Relaxed surfaces of Zr3AlC2 (P63/mmc)

Miller indices refer to the conventional cell with roughly a = 3.3 Å, c = 19.9 Å. A slab's termination, or an adsorbate's site, needn't be the most stable one. Unless it was free, the lattice is the bulk crystal's, which may come from another functional.

A (0001) slab with CO added as an adsorbate (Al6C13OZr18), relaxed in RPBE with the first 27 atoms held:
38
Lattice="0 5.8091 0 -5.0308 2.9045 0 0 0 32.6565" pbc="T T F"
Al 0 0 6.32
Al -1.677 2.905 6.32
Al -3.354 5.809 6.32
Zr -3.354 1.936 8.648
Zr 0 1.936 8.648
Zr -1.677 4.841 8.648
C -1.677 0.968 9.845
C -3.354 3.873 9.845
C 0 3.873 9.845
Zr 0 0 11.266
Zr -1.677 2.905 11.266
Zr -3.354 5.809 11.266
C -3.354 1.936 12.688
C 0 1.936 12.688
C -1.677 4.841 12.688
Zr -1.677 0.968 13.874
Zr -3.354 3.873 13.874
Zr 0 3.873 13.874
Al 0 0 16.283
Al -1.677 2.905 16.283
Al -3.354 5.809 16.283
Zr -1.677 0.968 18.691
Zr -3.354 3.873 18.691
Zr 0 3.873 18.691
C -3.354 1.936 19.878
C 0 1.936 19.878
C -1.677 4.841 19.878
Zr -0.002 0.002 21.318
Zr -1.678 2.905 21.261
Zr -3.357 5.81 21.318
C -1.687 0.981 22.711
C -3.32 3.853 22.695
C -0.016 3.875 22.711
Zr -3.288 1.983 23.917
Zr -0.107 1.998 23.943
Zr -1.685 4.76 23.917
C -1.602 2.861 25.241
O -2.705 3.498 25.636

A (0001) slab with CO added as an adsorbate (Al6C13OZr18), relaxed in RPBE with the first 27 atoms held:
38
Lattice="0 5.8091 0 -5.0308 2.9045 0 0 0 32.6565" pbc="T T F"
Al 0 0 6.32
Al -1.677 2.905 6.32
Al -3.354 5.809 6.32
Zr -3.354 1.936 8.648
Zr 0 1.936 8.648
Zr -1.677 4.841 8.648
C -1.677 0.968 9.845
C -3.354 3.873 9.845
C 0 3.873 9.845
Zr 0 0 11.266
Zr -1.677 2.905 11.266
Zr -3.354 5.809 11.266
C -3.354 1.936 12.688
C 0 1.936 12.688
C -1.677 4.841 12.688
Zr -1.677 0.968 13.874
Zr -3.354 3.873 13.874
Zr 0 3.873 13.874
Al 0 0 16.283
Al -1.677 2.905 16.283
Al -3.354 5.809 16.283
Zr -1.677 0.968 18.691
Zr -3.354 3.873 18.691
Zr 0 3.873 18.691
C -3.354 1.936 19.878
C 0 1.936 19.878
C -1.677 4.841 19.878
Zr -5.027 2.903 21.293
Zr -1.676 2.909 21.293
Zr -3.354 5.809 21.294
C -1.703 6.762 22.609
C -3.333 3.863 22.775
C -5.029 6.8 22.775
Zr -0.06 1.902 23.889
Zr -1.692 4.907 23.897
Zr -3.304 7.699 23.897
C -1.461 1.093 25.322
O -2.588 6.251 25.576
